Relaxed structures from a DFT study of the coincidence interface of Ru(0001) with β-Si3N4(0001)

They can include metastable forms and reference structures, such as a clean host or a free molecule. Learned potentials proposed many of the starting structures, and made any amorphous part.

A slab (N96Ru100Si72), relaxed in r2SCAN with the first 42 atoms held:
268
Lattice="13.5215 0 0 -6.7608 11.71 0 0 0 31.3754" pbc="T T F"
N 4.506 0.001 23.922
N 11.287 1.046 23.922
N 2.021 1.412 23.922
N 6.971 1.448 23.922
Si 5.201 1.635 23.922
Si -1.187 2.486 23.922
Si 9.505 3.689 23.922
N -2.255 3.904 23.922
N 4.527 4.95 23.922
N 8.782 5.316 23.922
N 0.21 5.351 23.922
Si -1.56 5.538 23.922
Si 5.574 6.389 23.922
Si 2.744 7.592 23.922
N 4.506 7.808 23.922
N -2.234 8.853 23.922
N 2.021 9.219 23.922
N 6.971 9.254 23.922
Si 5.201 9.441 23.922
Si -1.187 10.293 23.922
Si -4.017 11.496 23.922
N 9.013 0.001 25.375
Si 10.775 0.216 25.375
Si 7.946 1.419 25.375
Si 1.558 2.271 25.375
N -0.212 2.458 25.375
N 4.738 2.493 25.375
N 8.993 2.859 25.375
N 2.253 3.904 25.375
Si 4.015 4.12 25.375
Si 1.185 5.323 25.375
Si 8.319 6.174 25.375
N -2.023 6.396 25.375
N 6.548 6.361 25.375
N 2.232 6.762 25.375
N -4.508 7.808 25.375
Si -2.746 8.023 25.375
Si 7.946 9.226 25.375
Si 1.558 10.077 25.375
N -0.212 10.264 25.375
N 4.738 10.3 25.375
N -4.529 10.666 25.375
Ru 0.698 1.491 7.017
Ru 3.411 1.487 7.02
Ru 6.104 1.49 7.047
Ru 8.8 1.489 7.049
Ru 11.501 1.505 7.03
Ru -0.674 3.838 7.037
Ru 2.048 3.842 7.008
Ru 4.756 3.847 7.027
Ru 7.443 3.836 7.043
Ru 10.151 3.835 7.044
Ru -2.023 6.17 7.042
Ru 0.683 6.184 7.038
Ru 3.401 6.194 7.043
Ru 6.096 6.19 7.04
Ru 8.808 6.165 7.043
Ru -3.352 8.522 7.043
Ru -0.648 8.506 7.042
Ru 2.048 8.525 7.039
Ru 4.747 8.525 7.043
Ru 7.44 8.517 7.034
Ru -4.696 10.857 7.02
Ru -2.005 10.853 7.037
Ru 3.382 10.867 7.048
Ru 6.101 10.87 7.026
Ru 0.696 10.864 7.053
Ru 2.066 2.288 9.05
Ru -0.659 2.275 9.071
Ru 4.75 2.281 9.087
Ru 7.467 2.286 9.097
Ru 10.144 2.277 9.105
Ru -2.031 4.618 9.083
Ru 0.71 4.607 9.073
Ru 3.384 4.613 9.072
Ru 6.099 4.626 9.085
Ru 8.789 4.616 9.097
Ru -3.372 6.951 9.098
Ru -0.664 6.954 9.091
Ru 2.036 6.964 9.093
Ru 4.754 6.97 9.081
Ru 7.451 6.956 9.095
Ru -4.71 9.294 9.074
Ru -2.003 9.276 9.087
Ru 0.688 9.294 9.102
Ru 3.394 9.322 9.103
Ru 6.104 9.31 9.078
Ru -6.055 11.641 9.051
Ru -3.355 11.627 9.076
Ru -0.649 11.627 9.101
Ru 4.739 11.644 9.087
Ru 2.046 11.65 9.089
Ru 0.753 1.49 11.136
Ru 3.381 1.477 11.181
Ru 6.124 1.503 11.185
Ru 11.497 1.488 11.182
Ru -0.651 3.85 11.163
Ru 10.104 3.811 11.244
Ru 4.732 3.888 11.186
Ru 0.663 6.145 11.192
Ru -2.02 6.183 11.245
Ru 3.392 6.17 11.186
Ru 6.112 6.188 11.246
Ru -3.363 8.501 11.241
Ru 2.045 8.545 11.195
Ru 7.447 8.523 11.21
Ru 4.751 8.586 11.219
Ru -1.994 10.814 11.197
Ru -4.704 10.85 11.201
Ru 6.104 10.889 11.195
Ru 8.783 1.513 11.291
Ru 2.052 3.828 11.262
Ru 7.422 3.836 11.263
Ru 8.784 6.162 11.251
Ru -0.643 8.492 11.277
Ru 0.722 10.826 11.255
Ru 3.419 10.893 11.29
Ru -0.568 2.293 13.117
Ru 4.73 2.304 13.139
Ru 2.046 6.942 13.172
Ru 4.676 7.085 13.237
Ru -0.697 11.635 13.237
Ru -6.071 11.686 13.231
Ru -2.036 4.513 13.256
Ru 0.659 4.625 13.342
Ru 3.448 4.678 13.345
Ru 8.699 4.676 13.335
Ru -3.442 6.934 13.305
Ru 7.473 7.025 13.322
Ru -2.038 9.143 13.31
Ru -4.715 9.271 13.257
Ru 6.22 9.4 13.288
Ru -3.235 11.61 13.348
Ru 2.032 11.665 13.301
Ru 11.566 0.031 13.379
Ru 2.081 2.205 13.355
Ru 7.401 2.238 13.382
Ru 10.15 2.173 13.444
Ru 6.003 4.604 13.378
Ru -0.567 6.91 13.379
Ru 3.337 9.411 13.407
Ru 0.738 9.286 13.506
N 4.888 0.019 15.027
N 11.219 1.131 15.249
N 4.591 4.841 15.226
Si -4.69 11.541 15.2
N 1.999 1.513 15.346
Si 5.325 1.711 15.295
N 7.045 1.722 15.338
Si -1.146 2.468 15.323
N 8.908 5.229 15.337
N 0.224 5.415 15.276
Si 5.591 6.254 15.321
Si 2.658 7.535 15.311
N 6.788 9.064 15.324
N 2.064 9.2 15.255
Si -1.044 10.207 15.327
Si 9.628 3.661 15.374
N -2.144 3.971 15.389
Si -1.48 5.604 15.361
N 4.451 7.626 15.377
N -2.207 8.967 15.368
Si 5.067 9.309 15.351
N 9.009 0.019 16.574
N 9.004 7.797 16.589
Si 10.744 0.211 16.658
Si 8.014 1.476 16.706
Si 1.539 2.365 16.738
N 4.708 2.455 16.741
N 2.262 3.95 16.658
Si 4.018 4.052 16.669
Si 1.222 5.354 16.702
Si 8.342 6.154 16.67
N 6.585 6.293 16.727
Si -2.767 8.04 16.681
Si 7.888 9.159 16.652
Si 1.599 10.11 16.689
N 4.666 10.286 16.731
N -4.692 10.674 16.682
N -0.204 2.479 16.775
N 9.107 2.829 16.798
N -2.024 6.443 16.756
N 2.207 6.769 16.783
N -0.134 10.26 16.779
N 11.28 1.029 18.133
N 6.995 1.444 18.148
N 4.521 4.924 18.126
N 4.517 7.795 18.121
N 6.963 9.208 18.146
Si -4.042 11.532 18.102
N -2.268 11.687 18.053
N 2.025 1.446 18.156
Si 5.225 1.594 18.15
Si -1.218 2.476 18.182
Si 9.537 3.736 18.203
N -2.236 3.922 18.163
N 0.225 5.346 18.153
N 8.806 5.338 18.16
Si -1.527 5.537 18.178
Si 5.556 6.354 18.152
Si 2.758 7.629 18.181
N -2.271 8.859 18.156
N 2.064 9.251 18.155
Si 5.215 9.418 18.165
Si -1.213 10.27 18.157
N 9.016 0.006 19.569
Si 10.774 0.189 19.587
Si 7.974 1.434 19.599
Si 1.538 2.286 19.607
N -0.225 2.449 19.608
N 4.747 2.468 19.584
N 9.001 2.876 19.614
N 2.254 3.903 19.586
Si 4.013 4.082 19.582
Si 1.215 5.332 19.599
Si 8.301 6.195 19.596
N 6.539 6.346 19.588
N -2.009 6.4 19.605
N 2.238 6.778 19.604
N 9.01 7.812 19.574
Si -2.757 8.003 19.598
Si 7.967 9.237 19.58
Si 1.541 10.1 19.593
N -0.225 10.257 19.592
N 4.75 10.291 19.593
N -4.536 10.686 19.556
N 11.272 1.037 21.035
N 2.022 1.426 21.043
N 6.986 1.438 21.04
Si 5.224 1.61 21.029
Si -1.219 2.476 21.042
Si 9.512 3.725 21.048
N -2.254 3.908 21.034
N 4.516 4.933 21.029
N 0.227 5.343 21.041
N 8.784 5.338 21.043
Si -1.534 5.52 21.04
Si 5.544 6.374 21.029
Si 2.752 7.627 21.04
N 4.509 7.807 21.02
N -2.254 8.848 21.042
N 2.021 9.24 21.039
N 6.99 9.25 21.033
Si 5.229 9.42 21.034
Si -1.218 10.28 21.032
Si -4.013 11.523 21.013
N -2.255 11.707 21.002
N -4.521 10.678 22.445
N 9.013 0.001 22.509
Si 10.773 0.178 22.485
Si 7.979 1.435 22.488
Si 1.529 2.29 22.489
N -0.224 2.456 22.459
N 4.745 2.479 22.452
N 8.997 2.87 22.461
N 2.254 3.903 22.512
Si 4.013 4.08 22.483
Si 1.221 5.338 22.489
Si 8.286 6.198 22.489
N -2.015 6.389 22.458
N 6.534 6.359 22.452
N 2.239 6.773 22.457
N -4.51 7.809 22.511
Si -2.751 7.987 22.489
Si 7.981 9.245 22.484
Si 1.526 10.1 22.488
N -0.226 10.265 22.454
N 4.746 10.289 22.454

A slab (N96Ru100Si72), relaxed in r2SCAN with the first 42 atoms held:
268
Lattice="13.5215 0 0 -6.7608 11.71 0 0 0 31.3754" pbc="T T F"
N 4.507 0 23.922
N 11.288 1.045 23.922
N 2.022 1.411 23.922
N 6.972 1.447 23.922
Si 5.202 1.634 23.922
Si -1.186 2.485 23.922
Si 9.506 3.688 23.922
N -2.254 3.903 23.922
N 4.528 4.949 23.922
N 8.783 5.315 23.922
N 0.211 5.35 23.922
Si -1.559 5.537 23.922
Si 5.575 6.388 23.922
Si 2.745 7.591 23.922
N 4.507 7.807 23.922
N -2.233 8.852 23.922
N 2.022 9.218 23.922
N 6.972 9.253 23.922
Si 5.202 9.44 23.922
Si -1.186 10.292 23.922
Si -4.016 11.495 23.922
N 9.014 0 25.375
Si 10.776 0.215 25.375
Si 7.947 1.418 25.375
Si 1.559 2.27 25.375
N -0.211 2.457 25.375
N 4.739 2.492 25.375
N 8.994 2.858 25.375
N 2.254 3.903 25.375
Si 4.016 4.119 25.375
Si 1.186 5.322 25.375
Si 8.32 6.173 25.375
N -2.022 6.395 25.375
N 6.549 6.36 25.375
N 2.233 6.761 25.375
N -4.507 7.807 25.375
Si -2.745 8.022 25.375
Si 7.947 9.225 25.375
Si 1.559 10.076 25.375
N -0.211 10.263 25.375
N 4.739 10.299 25.375
N -4.528 10.665 25.375
Ru 1.538 0.347 7.024
Ru 4.245 0.34 7.042
Ru 6.951 0.335 7.018
Ru 9.665 0.329 7.01
Ru 12.377 0.336 7.022
Ru 0.185 2.691 7.028
Ru 2.888 2.693 7.038
Ru 5.602 2.684 7.032
Ru 8.309 2.678 7.02
Ru 11.014 2.688 7.026
Ru -1.157 5.031 7.04
Ru 4.256 5.037 7.033
Ru 6.951 5.025 7.04
Ru 9.661 5.029 7.033
Ru -2.512 7.368 7.036
Ru 0.197 7.371 7.04
Ru 8.308 7.364 7.041
Ru -3.861 9.708 7.035
Ru -1.162 9.71 7.023
Ru 1.553 9.692 7.021
Ru 4.247 9.695 7.044
Ru 6.952 9.71 7.042
Ru 1.545 5.031 7.052
Ru 2.917 7.363 7.056
Ru 5.599 7.362 7.059
Ru 0.192 1.132 9.085
Ru 2.881 1.146 9.075
Ru 5.612 1.125 9.073
Ru 8.327 1.103 9.053
Ru 11.012 1.108 9.062
Ru -1.142 3.469 9.084
Ru 1.541 3.48 9.07
Ru 4.249 3.476 9.095
Ru 6.951 3.473 9.058
Ru 9.658 3.452 9.074
Ru -2.508 5.816 9.09
Ru 0.207 5.818 9.096
Ru 2.901 5.804 9.107
Ru 5.613 5.797 9.101
Ru 8.284 5.812 9.09
Ru -3.87 8.136 9.09
Ru -1.163 8.146 9.08
Ru 1.551 8.143 9.096
Ru 4.255 8.136 9.097
Ru 6.966 8.131 9.107
Ru -5.217 10.499 9.084
Ru -2.519 10.477 9.071
Ru 0.198 10.467 9.07
Ru 2.892 10.495 9.08
Ru 5.598 10.504 9.075
Ru 7.001 0.299 11.151
Ru 1.526 0.357 11.208
Ru 4.22 0.358 11.172
Ru 12.372 0.375 11.21
Ru 8.273 2.64 11.162
Ru 2.898 2.739 11.23
Ru 5.588 2.715 11.217
Ru 11.034 2.653 11.161
Ru 4.263 5.036 11.206
Ru 9.636 5.036 11.159
Ru -1.149 5.056 11.206
Ru -2.508 7.387 11.236
Ru 0.187 7.374 11.247
Ru -3.887 9.697 11.217
Ru -1.149 9.703 11.206
Ru 1.562 9.701 11.201
Ru 4.243 9.727 11.202
Ru 6.943 9.726 11.162
Ru 9.679 0.319 11.269
Ru 0.191 2.68 11.263
Ru 6.956 5.018 11.312
Ru 1.558 5.061 11.284
Ru 2.883 7.337 11.26
Ru 5.648 7.322 11.256
Ru 8.311 7.344 11.298
Ru 5.622 1.069 13.108
Ru 9.613 3.373 13.095
Ru 2.849 1.239 13.238
Ru -2.512 5.843 13.221
Ru 4.309 8.136 13.224
Ru 5.585 10.505 13.214
Ru -2.561 10.576 13.216
Ru 8.245 1.09 13.293
Ru 6.985 3.364 13.312
Ru -1.241 3.496 13.265
Ru 1.547 3.52 13.288
Ru 0.235 5.817 13.348
Ru -3.837 8.168 13.319
Ru 1.487 8.203 13.348
Ru 7.027 8.272 13.339
Ru -5.201 10.524 13.267
Ru 0.154 10.482 13.262
Ru 11.016 1.092 13.351
Ru 8.378 5.722 13.405
Ru -1.237 8.181 13.368
Ru 2.842 10.397 13.375
Ru 0.286 1.161 13.534
Ru 4.284 3.413 13.459
Ru 2.972 5.733 13.482
Ru 5.629 5.716 13.49
N 4.282 4.838 14.911
N 1.847 1.287 15.213
N 6.909 1.66 15.195
N 2.081 9.199 15.225
Si 5.132 1.736 15.29
N 0.176 5.447 15.343
Si 2.782 7.565 15.311
N -2.125 8.804 15.251
Si 5.222 9.632 15.339
Si -1.154 10.264 15.291
Si -4.165 11.395 15.272
N -2.325 11.672 15.305
N 11.2 1.135 15.385
Si -1.153 2.359 15.37
Si 9.57 3.735 15.357
N -2.127 3.868 15.364
N 8.872 5.303 15.383
Si -1.525 5.541 15.351
Si 6.047 7.145 15.354
N 4.479 7.987 15.362
N 6.808 8.805 15.508
N 8.956 0.011 16.595
Si 7.935 1.464 16.623
N 2.223 3.893 16.556
Si 3.962 4.134 16.571
Si 1.531 10.093 16.637
Si 10.697 0.238 16.732
Si 1.54 2.267 16.655
N 4.669 2.525 16.735
N 9.017 2.846 16.746
Si 1.212 5.341 16.683
N 2.274 6.74 16.747
N -4.452 7.784 16.657
Si -2.71 7.985 16.674
N -0.205 10.274 16.738
N -4.581 10.594 16.75
N -0.184 2.433 16.784
Si 8.374 6.171 16.751
N -2.033 6.386 16.771
N 6.624 6.379 16.784
Si 7.98 9.127 16.762
N 4.749 10.392 16.802
N 4.494 0.002 18.099
N 2.036 1.421 18.122
N 6.968 1.462 18.11
Si 5.21 1.626 18.147
N -2.245 3.902 18.14
N 4.497 4.955 18.062
Si 5.553 6.373 18.144
N 4.524 7.821 18.12
N -2.242 8.846 18.141
N 2.026 9.243 18.116
N 11.231 1.069 18.188
Si -1.219 2.468 18.188
Si 9.518 3.704 18.183
N 0.238 5.342 18.151
N 8.809 5.316 18.201
Si -1.521 5.516 18.179
Si 2.763 7.636 18.16
N 6.988 9.228 18.202
Si 5.235 9.442 18.19
Si -1.218 10.281 18.155
Si -4.027 11.509 18.151
N 2.257 3.905 19.547
Si 4.011 4.1 19.544
N 9.003 0.001 19.568
Si 10.758 0.196 19.616
Si 7.961 1.429 19.57
Si 1.545 2.286 19.577
N -0.218 2.443 19.606
N 4.747 2.492 19.578
N 8.992 2.863 19.604
Si 1.221 5.336 19.591
Si 8.294 6.185 19.618
N 6.528 6.334 19.593
N -2.002 6.39 19.603
N 2.245 6.781 19.589
N 9.015 7.804 19.596
Si -2.747 7.994 19.591
Si 7.978 9.233 19.628
Si 1.534 10.095 19.573
N -0.227 10.266 19.585
N 4.746 10.3 19.618
N -4.523 10.678 19.598
N 4.51 0.006 21.012
N 2.028 1.434 21.03
N 6.984 1.441 21.025
Si 5.226 1.621 21.024
Si -1.215 2.472 21.043
Si 9.51 3.716 21.041
N -2.252 3.902 21.024
N 4.505 4.939 21.01
N 0.233 5.341 21.036
Si -1.53 5.516 21.038
Si 5.539 6.374 21.029
Si 2.752 7.628 21.032
N 4.508 7.809 21.023
N -2.248 8.846 21.036
N 2.017 9.237 21.026
Si 5.226 9.421 21.048
Si -1.216 10.284 21.03
Si -4.005 11.532 21.033
N 11.268 1.04 21.055
N 8.781 5.329 21.056
N 6.987 9.247 21.06
N 4.749 2.485 22.45
Si 10.768 0.178 22.494
Si 7.976 1.433 22.48
Si 1.532 2.292 22.483
N -0.22 2.455 22.459
N 8.998 2.866 22.459
N 2.255 3.905 22.503
Si 4.014 4.084 22.473
Si 1.222 5.339 22.486
Si 8.285 6.195 22.494
N -2.011 6.386 22.456
N 6.532 6.356 22.453
N 2.239 6.775 22.453
N -4.506 7.807 22.517
Si -2.746 7.985 22.486
Si 7.986 9.243 22.497
Si 1.526 10.096 22.481
N -0.225 10.263 22.452
N 4.74 10.289 22.463
N -4.518 10.679 22.454
N 2.25 11.709 22.507

A slab (N96Ru100Si72), relaxed in r2SCAN with the first 42 atoms held:
268
Lattice="13.5215 0 0 -6.7608 11.71 0 0 0 31.3754" pbc="T T F"
N 4.506 0.001 23.922
N 11.287 1.046 23.922
N 2.02 1.412 23.922
N 6.971 1.448 23.922
Si 5.2 1.635 23.922
Si -1.188 2.486 23.922
Si 9.504 3.689 23.922
N -2.255 3.904 23.922
N 4.526 4.95 23.922
N 8.781 5.316 23.922
N 0.21 5.351 23.922
Si -1.561 5.538 23.922
Si 5.573 6.389 23.922
Si 2.744 7.592 23.922
N 4.506 7.808 23.922
N -2.235 8.853 23.922
N 2.02 9.219 23.922
N 6.971 9.254 23.922
Si 5.2 9.441 23.922
Si -1.188 10.293 23.922
Si -4.017 11.496 23.922
N 9.013 0.001 25.375
Si 10.775 0.216 25.375
Si 7.945 1.419 25.375
Si 1.558 2.271 25.375
N -0.213 2.458 25.375
N 4.737 2.493 25.375
N 8.992 2.859 25.375
N 2.252 3.904 25.375
Si 4.014 4.12 25.375
Si 1.185 5.323 25.375
Si 8.318 6.174 25.375
N -2.023 6.396 25.375
N 6.548 6.361 25.375
N 2.232 6.762 25.375
N -4.509 7.808 25.375
Si -2.747 8.023 25.375
Si 7.945 9.226 25.375
Si 1.558 10.077 25.375
N -0.213 10.264 25.375
N 4.737 10.3 25.375
N -4.529 10.666 25.375
Ru 9.026 3.12 7.049
Ru -3.142 5.452 7.046
Ru 7.668 5.458 7.037
Ru -4.509 7.808 7.017
Ru -1.801 7.818 7.037
Ru 6.289 7.802 7.046
Ru 4.947 10.14 7.049
Ru 7.65 10.148 7.037
Ru -3.152 10.17 7.046
Ru -0.456 10.163 7.049
Ru -0.447 0.772 7.055
Ru 2.261 0.786 7.052
Ru 4.959 0.793 7.057
Ru 7.65 0.786 7.057
Ru 10.375 0.789 7.057
Ru -1.796 3.116 7.057
Ru 0.91 3.123 7.067
Ru 3.6 3.132 7.067
Ru 6.314 3.133 7.055
Ru -0.453 5.456 7.052
Ru 2.247 5.457 7.067
Ru 4.948 5.471 7.052
Ru 0.889 7.808 7.055
Ru 3.594 7.805 7.057
Ru 2.254 10.138 7.057
Ru 11.73 1.544 9.106
Ru 0.895 1.565 9.113
Ru 3.609 1.578 9.117
Ru 6.318 1.582 9.106
Ru 9.018 1.56 9.107
Ru -0.441 3.893 9.117
Ru 2.252 3.904 9.103
Ru 4.957 3.899 9.113
Ru 7.671 3.902 9.09
Ru 10.375 3.887 9.09
Ru 0.905 6.25 9.113
Ru 3.589 6.243 9.117
Ru 6.31 6.239 9.097
Ru -1.799 6.252 9.097
Ru 9.021 6.262 9.073
Ru -3.174 8.587 9.073
Ru -0.456 8.598 9.09
Ru 2.23 8.586 9.106
Ru 4.936 8.588 9.09
Ru 7.67 8.574 9.073
Ru -4.516 10.933 9.097
Ru -1.794 10.948 9.09
Ru 0.9 10.936 9.107
Ru 3.6 10.927 9.107
Ru 6.302 10.922 9.09
Ru 2.251 0.802 11.2
Ru 4.966 0.851 11.237
Ru -1.749 3.081 11.237
Ru 9.019 3.111 11.246
Ru -0.434 5.456 11.2
Ru 4.939 5.455 11.2
Ru 7.722 5.455 11.187
Ru 10.357 5.464 11.178
Ru 3.54 7.781 11.237
Ru 6.311 7.816 11.178
Ru -1.826 7.866 11.187
Ru -3.151 10.144 11.178
Ru 7.621 10.102 11.187
Ru -0.445 10.161 11.246
Ru 4.943 10.15 11.246
Ru 13.086 0.743 11.279
Ru 7.659 0.796 11.253
Ru 10.378 0.776 11.253
Ru 0.902 3.082 11.299
Ru 3.639 3.146 11.299
Ru 6.333 3.157 11.279
Ru 2.215 5.485 11.299
Ru -4.509 7.808 11.266
Ru 0.858 7.812 11.279
Ru 2.24 10.141 11.253
Ru -1.848 6.279 13.146
Ru 6.358 6.268 13.146
Ru -4.515 10.877 13.146
Ru 11.724 1.415 13.331
Ru 9.042 1.51 13.304
Ru 6.433 1.642 13.331
Ru 2.252 3.904 13.3
Ru 10.502 3.908 13.259
Ru 9.047 6.183 13.346
Ru 4.891 8.467 13.259
Ru -3.119 8.65 13.346
Ru 7.589 8.59 13.346
Ru 2.121 8.657 13.331
Ru 3.545 10.931 13.304
Ru -1.877 11.047 13.259
Ru 0.93 10.982 13.304
Ru 0.964 1.494 13.388
Ru 3.534 1.653 13.42
Ru -0.339 3.92 13.42
Ru 4.984 3.994 13.388
Ru 7.69 4.006 13.371
Ru 3.561 6.141 13.42
Ru 0.809 6.225 13.388
Ru -0.555 8.563 13.371
Ru 6.382 10.854 13.371
N 2.103 1.388 15.252
Si 9.374 3.733 15.35
N 4.506 5.033 15.252
N 0.147 5.292 15.252
N 8.662 5.295 15.263
Si -1.589 5.591 15.319
Si 5.633 6.387 15.319
N -2.157 8.76 15.263
N 7.012 9.368 15.263
Si 5.303 9.533 15.35
Si -1.16 10.158 15.35
Si -4.049 11.445 15.319
N 11.291 1.211 15.356
N 6.826 1.369 15.356
Si 5.112 1.54 15.36
Si -1.225 2.609 15.36
N 11.134 3.978 15.391
Si 2.869 7.563 15.36
N 4.636 7.886 15.391
N 2.161 9.133 15.356
N -2.253 11.559 15.391
N 2.252 3.904 16.542
N 9.013 0.001 16.592
N -4.509 7.808 16.623
Si 10.763 0.253 16.675
Si 7.92 1.39 16.675
Si 1.567 2.294 16.655
N -0.181 2.51 16.745
N 4.676 2.494 16.745
N 8.928 2.836 16.743
Si 3.989 4.116 16.655
Si 1.2 5.302 16.655
Si 8.278 6.207 16.69
N 2.261 6.708 16.745
Si -2.755 7.971 16.69
Si 7.994 9.244 16.69
Si 1.595 10.07 16.675
N -0.161 10.22 16.743
N 4.75 10.367 16.743
N -2.044 6.393 16.777
N 6.555 6.381 16.777
N -4.515 10.649 16.777
N 4.518 0.004 18.13
N 2.024 1.436 18.132
N 11.263 3.893 18.13
N 4.503 4.941 18.132
N 0.229 5.336 18.132
N 8.784 5.333 18.14
N 4.497 7.817 18.13
N -2.251 8.847 18.14
N 6.984 9.243 18.14
N 11.262 1.056 18.158
N 6.974 1.421 18.158
Si 5.224 1.625 18.17
Si -1.208 2.47 18.17
Si 9.496 3.713 18.161
Si -1.534 5.508 18.176
Si 5.534 6.381 18.176
Si 2.74 7.618 18.17
N 2.041 9.236 18.158
Si 5.225 9.437 18.161
Si -1.204 10.273 18.161
Si -4.005 11.534 18.176
N 9.013 0.001 19.574
Si 10.768 0.194 19.595
Si 7.968 1.425 19.595
Si 1.538 2.289 19.585
N -0.222 2.45 19.598
N 4.748 2.489 19.598
N 8.987 2.872 19.594
N 2.252 3.904 19.557
Si 4.008 4.094 19.585
Si 1.21 5.33 19.585
Si 8.296 6.191 19.591
N -2.009 6.386 19.6
N 6.531 6.354 19.6
N 2.23 6.774 19.598
N -4.509 7.808 19.576
Si -2.75 7.995 19.591
Si 7.971 9.237 19.591
Si 1.541 10.094 19.595
N -0.221 10.254 19.594
N 4.751 10.298 19.594
N -4.527 10.684 19.6
N 4.507 0.002 21.021
N 11.27 1.038 21.041
N 2.023 1.433 21.034
N 6.986 1.438 21.041
Si 5.226 1.614 21.037
Si -1.218 2.474 21.037
Si 9.509 3.721 21.033
N 11.266 3.903 21.021
N 4.507 4.942 21.034
N 0.226 5.338 21.034
N 8.78 5.333 21.036
Si -1.535 5.515 21.038
Si 5.541 6.378 21.038
Si 2.748 7.625 21.037
N 4.505 7.808 21.021
N -2.249 8.844 21.036
N 2.021 9.237 21.041
N 6.986 9.246 21.036
Si 5.225 9.421 21.033
Si -1.217 10.281 21.033
Si -4.011 11.529 21.038
N 9.013 0.001 22.51
Si 10.772 0.179 22.488
Si 7.98 1.435 22.488
Si 1.527 2.292 22.485
N -0.225 2.456 22.455
N 4.745 2.484 22.455
N 8.998 2.871 22.454
N 2.252 3.904 22.506
Si 4.011 4.083 22.485
Si 1.218 5.338 22.485
Si 8.288 6.195 22.486
N -2.015 6.386 22.456
N 6.535 6.359 22.456
N 2.236 6.773 22.455
N -4.509 7.808 22.509
Si -2.749 7.986 22.486
Si 7.979 9.242 22.486
Si 1.526 10.099 22.488
N -0.226 10.263 22.454
N 4.745 10.289 22.454
N -4.524 10.678 22.456
